Relaxed crystal structures

LiMgPtAl (P4/nmm), relaxed in r2SCAN:
{"group": "P4/nmm", "origin": 2, "cell": {"a": 4.369, "c": 6.314}, "sites": [["Al", "2a", 0.75, 0.25, 0], ["Mg", "2b", 0.75, 0.25, 0.5], ["Pt", "2c", 0.25, 0.25, 0.2187], ["Li", "2c", 0.25, 0.25, 0.7646]]}

Nd4Mg3Co2 (P2/m), relaxed in r2SCAN:
{"group": "P2/m", "cell": {"a": 7.776, "b": 3.749, "c": 8.506, "beta": 109.25}, "sites": [["Nd", "2m", 0.0916, 0, 0.7203], ["Nd", "2m", 0.3928, 0, 0.1835], ["Mg", "1b", 0, 0.5, 0], ["Mg", "2n", 0.2981, 0.5, 0.5032], ["Co", "2n", 0.3537, 0.5, 0.9007]]}

Mg5Rh2 (P63/mmc), relaxed in r2SCAN:
{"group": "P6_3/mmc", "cell": {"a": 8.567, "c": 7.968}, "sites": [["Mg", "2a", 0, 0, 0], ["Mg", "6h", 0.5405, 0.081, 0.25], ["Mg", "12k", 0.1911, 0.3822, 0.0643], ["Rh", "2c", "1/3", "2/3", 0.25], ["Rh", "6h", 0.8782, 0.7564, 0.25]]}

Mg5Rh2 (P63/mmc), relaxed in revTPSS:
{"group": "P6_3/mmc", "cell": {"a": 8.516, "c": 8.061}, "sites": [["Mg", "2a", 0, 0, 0], ["Mg", "6h", 0.5401, 0.0802, 0.25], ["Mg", "12k", 0.1917, 0.3834, 0.0628], ["Rh", "2c", "1/3", "2/3", 0.25], ["Rh", "6h", 0.8809, 0.7618, 0.25]]}
